Relaxed point defects in Cd5O12Mg7 (P-3m1)

Each is one defect in a periodic cell, named by the atoms that it adds and removes. Nearby atoms may have rearranged, and its site needn't be the most stable one. Unless it was free, the lattice is the bulk crystal's, which may come from another functional.

One O vacancy (Cd100Mg140O239, charge +1, atomic moments summing to 0.7 μB), relaxed in r2SCAN:
479
Lattice="6.2053 -10.7479 0 -9.308 -10.7479 0 -4.654 2.687 -31.2517" pbc="T T T"
O -9.264 -14.413 -29.787
O -6.26 -14.421 -29.787
O -7.762 -11.661 -29.78
O -4.667 -11.667 -29.788
O -10.86 -11.646 -29.789
O -1.541 -11.624 -29.79
O -9.324 -8.955 -29.781
O -6.208 -8.96 -29.787
O -3.091 -8.956 -29.781
O -12.456 -8.878 -29.788
O 0.052 -8.87 -29.788
O -10.962 -6.273 -29.787
O -7.779 -6.272 -29.789
O -4.634 -6.271 -29.789
O -1.451 -6.271 -29.787
O -9.322 -3.587 -29.796
O -6.206 -3.583 -29.791
O -3.089 -3.587 -29.797
O -4.651 -0.882 -29.797
Cd -7.76 -15.23 -28.281
Cd -4.646 -15.223 -28.325
Cd -9.312 -12.545 -28.324
Cd -6.207 -12.547 -28.324
Cd -3.1 -12.539 -28.327
Cd -10.864 -9.855 -28.325
Cd -7.759 -9.855 -28.322
Cd -4.656 -9.857 -28.325
Cd -1.547 -9.851 -28.325
Cd -12.413 -7.169 -28.281
Cd -9.314 -7.165 -28.325
Cd -6.207 -7.168 -28.327
Cd -3.101 -7.166 -28.326
Cd 0.001 -7.165 -28.281
Cd -7.757 -4.479 -28.327
Cd -4.656 -4.479 -28.327
Cd -1.563 -4.475 -28.324
Cd -6.205 -1.795 -28.328
Cd -3.107 -1.795 -28.325
Cd -4.655 0.884 -28.324
O -6.223 -16.134 -26.877
O -7.76 -13.447 -26.864
O -4.663 -13.444 -26.869
O -9.313 -10.753 -26.865
O -6.208 -10.755 -26.866
O -3.101 -10.75 -26.869
O 0.001 -10.741 -26.868
O -10.869 -8.06 -26.865
O -7.762 -8.062 -26.867
O -4.652 -8.062 -26.868
O -1.544 -8.058 -26.866
O 1.55 -8.047 -26.876
O -9.32 -5.38 -26.868
O -6.206 -5.376 -26.87
O -3.095 -5.379 -26.868
O 0.013 -5.385 -26.875
O -7.759 -2.689 -26.87
O -4.653 -2.687 -26.869
O -1.546 -2.694 -26.868
O -3.104 0.005 -26.869
Cd -7.758 -17.021 -25.37
Cd -9.314 -14.328 -25.386
Cd -6.203 -14.327 -25.388
Cd -3.102 -14.331 -25.401
Cd -10.86 -11.647 -25.399
Cd -7.758 -11.643 -25.398
Cd -4.655 -11.644 -25.402
Cd -1.554 -11.647 -25.401
Cd -12.408 -8.967 -25.388
Cd -9.306 -8.961 -25.399
Cd -6.207 -8.958 -25.403
Cd -3.107 -8.96 -25.401
Cd -0.005 -8.966 -25.387
Cd -10.854 -6.272 -25.388
Cd -7.757 -6.272 -25.402
Cd -4.658 -6.273 -25.402
Cd -1.561 -6.272 -25.387
Cd -6.208 -3.586 -25.402
Cd -3.108 -3.585 -25.4
Cd -4.656 -0.901 -25.4
O -6.206 -17.917 -23.903
O -7.758 -15.228 -23.903
O -4.659 -15.231 -23.907
O -9.309 -12.541 -23.903
O -6.208 -12.542 -23.904
O -3.106 -12.543 -23.907
O -10.86 -9.855 -23.904
O -7.758 -9.855 -23.904
O -4.656 -9.855 -23.905
O -1.554 -9.855 -23.905
O 1.55 -9.852 -23.907
O -9.31 -7.169 -23.904
O -6.207 -7.168 -23.906
O -3.105 -7.169 -23.905
O -0.003 -7.169 -23.904
O -7.76 -4.481 -23.908
O -4.655 -4.481 -23.907
O -1.55 -4.482 -23.907
O -6.207 -1.793 -23.908
O -3.103 -1.793 -23.907
Mg -6.205 -16.124 -22.751
Mg -7.758 -13.434 -22.754
Mg -4.655 -13.435 -22.757
Mg -1.553 -13.438 -22.76
Mg -3.106 -10.751 -22.759
Mg -0.004 -10.752 -22.757
Mg -9.308 -10.75 -22.757
Mg -6.207 -10.749 -22.759
Mg -10.858 -8.065 -22.755
Mg -7.757 -8.063 -22.759
Mg -4.657 -8.064 -22.76
Mg -1.557 -8.065 -22.755
Mg 1.55 -8.066 -22.751
Mg -9.307 -5.377 -22.757
Mg -6.207 -5.377 -22.76
Mg -3.108 -5.377 -22.757
Mg -0.003 -5.376 -22.751
Mg -4.657 -2.69 -22.76
Mg -1.553 -2.688 -22.756
Mg -3.103 -0.005 -22.756
O -7.759 -17.021 -21.573
O -4.656 -17.02 -21.574
O -9.31 -14.334 -21.573
O -6.207 -14.333 -21.574
O -3.105 -14.334 -21.575
O -10.861 -11.647 -21.573
O -7.759 -11.646 -21.573
O -4.656 -11.646 -21.574
O -1.554 -11.647 -21.575
O -12.413 -8.96 -21.573
O -9.31 -8.959 -21.573
O -6.207 -8.959 -21.573
O -3.105 -8.959 -21.574
O -0.002 -8.96 -21.574
O -7.758 -6.272 -21.574
O -4.656 -6.272 -21.574
O -1.554 -6.272 -21.574
O -6.207 -3.585 -21.575
O -3.104 -3.585 -21.575
O -4.656 -0.898 -21.575
Mg -6.206 -17.917 -20.375
Mg -7.758 -15.228 -20.374
Mg -4.655 -15.228 -20.376
Mg -9.309 -12.541 -20.375
Mg -6.207 -12.54 -20.376
Mg -3.105 -12.541 -20.377
Mg -0.002 -12.542 -20.377
Mg -10.86 -9.856 -20.375
Mg -7.758 -9.854 -20.377
Mg -4.656 -9.854 -20.377
Mg -1.554 -9.855 -20.376
Mg 1.549 -9.856 -20.375
Mg -9.309 -7.167 -20.376
Mg -6.207 -7.167 -20.377
Mg -3.106 -7.168 -20.376
Mg -0.003 -7.169 -20.375
Mg -7.758 -4.481 -20.377
Mg -4.657 -4.481 -20.377
Mg -1.554 -4.481 -20.375
Mg -3.105 -1.794 -20.376
O -6.207 -16.124 -19.194
O -3.104 -16.124 -19.194
O -7.758 -13.437 -19.194
O -4.655 -13.437 -19.194
O -1.553 -13.437 -19.194
O -9.309 -10.75 -19.193
O -3.104 -10.75 -19.194
O -0.001 -10.751 -19.194
O -6.206 -10.75 -19.194
O -10.861 -8.063 -19.194
O -7.758 -8.063 -19.194
O -4.655 -8.063 -19.194
O -1.553 -8.063 -19.194
O 1.55 -8.064 -19.194
O -6.207 -5.376 -19.194
O -3.104 -5.376 -19.194
O -0.001 -5.377 -19.194
O -4.655 -2.689 -19.195
O -1.553 -2.69 -19.194
O -3.104 -0.003 -19.194
Mg -4.655 -17.019 -17.999
Mg -6.206 -14.332 -17.999
Mg -3.103 -14.332 -17.999
Mg -7.758 -11.645 -17.999
Mg -4.655 -11.645 -17.999
Mg -1.552 -11.646 -18
Mg -9.309 -8.958 -17.999
Mg -6.206 -8.958 -17.999
Mg -3.104 -8.958 -18
Mg -0.001 -8.959 -17.999
Mg 3.102 -8.959 -17.999
Mg -7.757 -6.271 -17.999
Mg -4.655 -6.271 -18
Mg -1.553 -6.272 -17.999
Mg 1.55 -6.272 -17.999
Mg -6.207 -3.585 -18
Mg -3.104 -3.585 -17.999
Mg -0.001 -3.585 -17.999
Mg -4.655 -0.898 -17.999
Mg -1.552 -0.898 -17.999
O -6.206 -17.915 -16.815
O -7.758 -15.228 -16.815
O -4.655 -15.227 -16.815
O -1.552 -15.228 -16.815
O -9.309 -12.541 -16.815
O -6.206 -12.54 -16.815
O -3.103 -12.541 -16.815
O -0.001 -12.541 -16.815
O -10.86 -9.854 -16.815
O -7.758 -9.853 -16.815
O -4.655 -9.854 -16.815
O -1.552 -9.854 -16.815
O 1.551 -9.854 -16.815
O -9.309 -7.166 -16.815
O -6.206 -7.167 -16.815
O -3.103 -7.167 -16.815
O -0.001 -7.167 -16.815
O -4.655 -4.48 -16.815
O -1.552 -4.48 -16.815
O -3.103 -1.793 -16.815
Mg -4.655 -18.81 -15.623
Mg -6.206 -16.123 -15.623
Mg -3.104 -16.123 -15.624
Mg -7.757 -13.436 -15.623
Mg -4.655 -13.436 -15.624
Mg -1.552 -13.436 -15.623
Mg -9.309 -10.749 -15.623
Mg -6.206 -10.749 -15.624
Mg -3.103 -10.749 -15.623
Mg 0 -10.749 -15.623
Mg -7.758 -8.062 -15.624
Mg -4.655 -8.062 -15.623
Mg -1.551 -8.062 -15.623
Mg 1.551 -8.062 -15.623
Mg -6.206 -5.375 -15.623
Mg -3.103 -5.375 -15.623
Mg -0.001 -5.375 -15.623
Mg -4.654 -2.688 -15.623
Mg -1.552 -2.688 -15.623
Mg -3.103 -0.001 -15.623
O -4.655 -17.018 -14.436
O -6.206 -14.331 -14.436
O -3.103 -14.331 -14.436
O -7.757 -11.644 -14.437
O -4.655 -11.644 -14.437
O -1.552 -11.644 -14.437
O 1.551 -11.645 -14.437
O -9.309 -8.957 -14.436
O -6.206 -8.957 -14.437
O -3.103 -8.957 -14.437
O 0 -8.958 -14.437
O 3.102 -8.958 -14.437
O -7.757 -6.27 -14.437
O -4.654 -6.27 -14.437
O -1.552 -6.271 -14.437
O 1.551 -6.271 -14.437
O -6.206 -3.583 -14.437
O -3.103 -3.584 -14.436
O 0 -3.584 -14.436
O -1.552 -0.897 -14.436
Mg -6.206 -17.913 -13.247
Mg -3.103 -17.913 -13.248
Mg -7.757 -15.226 -13.247
Mg -4.654 -15.226 -13.248
Mg -1.551 -15.227 -13.248
Mg -9.308 -12.539 -13.247
Mg -6.205 -12.539 -13.248
Mg -3.103 -12.54 -13.248
Mg 0 -12.539 -13.248
Mg -10.86 -9.852 -13.247
Mg -7.757 -9.852 -13.248
Mg -4.654 -9.853 -13.248
Mg -1.552 -9.853 -13.248
Mg 1.551 -9.853 -13.247
Mg -6.205 -7.166 -13.248
Mg -3.103 -7.166 -13.248
Mg 0 -7.166 -13.247
Mg -4.654 -4.479 -13.248
Mg -1.551 -4.479 -13.247
Mg -3.103 -1.792 -13.247
O -4.654 -18.808 -12.058
O -6.205 -16.121 -12.058
O -3.102 -16.122 -12.058
O -7.757 -13.434 -12.058
O -4.654 -13.435 -12.058
O -1.551 -13.435 -12.058
O -9.308 -10.747 -12.058
O -6.205 -10.748 -12.058
O -3.102 -10.748 -12.058
O 0 -10.748 -12.058
O 3.103 -10.748 -12.058
O -7.756 -8.061 -12.058
O -4.654 -8.061 -12.058
O -1.551 -8.061 -12.058
O 1.551 -8.061 -12.058
O -6.205 -5.374 -12.058
O -3.103 -5.374 -12.058
O 0 -5.374 -12.058
O -4.654 -2.687 -12.058
O -1.551 -2.687 -12.058
Mg -4.653 -17.017 -10.872
Mg -6.205 -14.33 -10.872
Mg -3.102 -14.33 -10.871
Mg 0.001 -14.33 -10.871
Mg -7.756 -11.643 -10.872
Mg -4.653 -11.644 -10.871
Mg -1.55 -11.644 -10.871
Mg 1.552 -11.644 -10.871
Mg -9.307 -8.956 -10.872
Mg -6.204 -8.957 -10.872
Mg -3.102 -8.957 -10.871
Mg 0.001 -8.957 -10.871
Mg 3.102 -8.956 -10.871
Mg -7.756 -6.269 -10.871
Mg -4.653 -6.27 -10.871
Mg -1.551 -6.27 -10.871
Mg 1.551 -6.269 -10.871
Mg -3.102 -3.583 -10.871
Mg 0 -3.582 -10.871
Mg -1.552 -0.895 -10.871
O -3.102 -17.912 -9.679
O -4.653 -15.225 -9.679
O -1.55 -15.225 -9.678
O -6.204 -12.539 -9.679
O -3.102 -12.539 -9.678
O 0.001 -12.539 -9.678
O -7.755 -9.852 -9.679
O -4.653 -9.852 -9.678
O -1.551 -9.852 -9.678
O 1.552 -9.852 -9.679
O 4.654 -9.851 -9.679
O -6.204 -7.165 -9.679
O -3.102 -7.165 -9.679
O 0.001 -7.165 -9.679
O 3.103 -7.164 -9.679
O -4.654 -4.478 -9.679
O -1.551 -4.478 -9.679
O 1.552 -4.477 -9.68
O -3.102 -1.791 -9.679
O 0.001 -1.79 -9.679
Mg -4.654 -18.807 -8.493
Mg -6.205 -16.121 -8.492
Mg -3.102 -16.121 -8.492
Mg -7.756 -13.435 -8.492
Mg -4.653 -13.435 -8.491
Mg -1.55 -13.434 -8.489
Mg 1.552 -13.435 -8.49
Mg -9.308 -10.748 -8.493
Mg -6.204 -10.748 -8.492
Mg -3.102 -10.747 -8.489
Mg 0 -10.748 -8.489
Mg 3.103 -10.748 -8.492
Mg -7.755 -8.061 -8.492
Mg -4.652 -8.06 -8.491
Mg -1.551 -8.061 -8.49
Mg 1.551 -8.06 -8.491
Mg -6.204 -5.373 -8.491
Mg -3.102 -5.374 -8.49
Mg 0 -5.374 -8.491
Mg -1.551 -2.687 -8.491
O -4.654 -17.016 -7.348
O -1.55 -17.017 -7.348
O -6.205 -14.33 -7.348
O -3.102 -14.331 -7.346
O 0.001 -14.33 -7.346
O -7.756 -11.643 -7.348
O -4.654 -11.644 -7.346
O -1.551 -11.644 -7.346
O 1.552 -11.643 -7.346
O -9.307 -8.956 -7.349
O -6.204 -8.957 -7.348
O -3.102 -8.957 -7.347
O 0 -8.956 -7.347
O 3.103 -8.956 -7.348
O -4.653 -6.269 -7.348
O -1.551 -6.269 -7.349
O 1.551 -6.269 -7.349
O -3.102 -3.582 -7.348
O 0 -3.582 -7.35
O -1.551 -0.895 -7.349
Cd -3.102 -17.912 -5.859
Cd -4.654 -15.225 -5.854
Cd -1.55 -15.225 -5.853
Cd -6.204 -12.541 -5.854
Cd -3.102 -12.539 -5.85
Cd 0 -12.539 -5.85
Cd 3.102 -12.54 -5.854
Cd -7.755 -9.853 -5.859
Cd -4.652 -9.852 -5.853
Cd -1.551 -9.853 -5.85
Cd 1.55 -9.852 -5.854
Cd 4.653 -9.852 -5.859
Cd -6.202 -7.163 -5.856
Cd -3.101 -7.165 -5.852
Cd -0.001 -7.165 -5.853
Cd 3.1 -7.163 -5.857
Cd -4.652 -4.478 -5.852
Cd -1.552 -4.479 -5.853
Cd 1.55 -4.478 -5.854
Cd 0 -1.793 -5.857
O -4.655 -18.808 -4.387
O -6.207 -16.122 -4.386
O -3.103 -16.125 -4.382
O 0.001 -16.122 -4.385
O -7.758 -13.436 -4.387
O -4.656 -13.436 -4.383
O -1.552 -13.437 -4.382
O 1.553 -13.434 -4.383
O -9.308 -10.749 -4.387
O -6.208 -10.747 -4.382
O -3.104 -10.748 -4.382
O 0.002 -10.748 -4.383
O 3.106 -10.746 -4.383
O -7.755 -8.06 -4.387
O -4.654 -8.06 -4.385
O -1.551 -8.062 -4.385
O 1.552 -8.06 -4.387
O -3.102 -5.374 -4.385
O -0.001 -5.374 -4.387
O -1.55 -2.687 -4.386
Cd -3.103 -19.706 -2.957
Cd -4.658 -17.013 -2.94
Cd -1.548 -17.012 -2.939
Cd -6.206 -14.332 -2.928
Cd -3.103 -14.329 -2.928
Cd 0.001 -14.33 -2.927
Cd -7.754 -11.651 -2.94
Cd -4.652 -11.645 -2.928
Cd -1.551 -11.643 -2.927
Cd 1.55 -11.645 -2.927
Cd 4.65 -11.649 -2.939
Cd -6.199 -8.957 -2.94
Cd -3.101 -8.956 -2.927
Cd -0.001 -8.957 -2.927
Cd 3.096 -8.957 -2.939
Cd -4.651 -6.268 -2.928
Cd -1.551 -6.271 -2.926
Cd 1.548 -6.269 -2.929
Cd -3.103 -3.584 -2.927
Cd -0.001 -3.585 -2.929
O -4.654 -15.236 -1.455
O -1.554 -15.236 -1.456
O 1.549 -15.228 -1.457
O -6.212 -12.538 -1.456
O -3.105 -12.542 -1.456
O 0.001 -12.541 -1.456
O 3.11 -12.534 -1.456
O -1.551 -9.854 -1.456
O -4.663 -9.85 -1.456
O 1.56 -9.85 -1.456
O -6.215 -7.171 -1.457
O -3.106 -7.167 -1.458
O 0.003 -7.168 -1.458
O 3.11 -7.17 -1.458
O -1.55 -4.475 -1.459
O 1.554 -4.478 -1.459
O 0.001 -1.783 -1.458
O -3.104 -17.931 -1.447
O -7.771 -9.846 -1.448
O 4.669 -9.844 -1.446
Cd -4.653 -18.811 -0.044
Cd -1.555 -18.813 -0.045
Cd -6.203 -16.123 -0.003
Cd -3.103 -16.114 -0.003
Cd -0.007 -16.126 -0.003
Cd -7.755 -13.434 -0.003
Cd -4.651 -13.435 -0.003
Cd -1.554 -13.435 -0.001
Cd 1.546 -13.44 -0.002
Cd -6.195 -10.754 -0.004
Cd -3.102 -10.75 -0.002
Cd -0.002 -10.752 -0.002
Cd 3.093 -10.755 -0.002
Cd -9.306 -10.747 -0.045
Cd -4.658 -8.063 -0.002
Cd -1.552 -8.063 -0.002
Cd 1.554 -8.065 -0.003
Cd -3.102 -5.373 -0.004
Cd 0 -5.375 -0.006
Cd -1.552 -2.683 -0.003
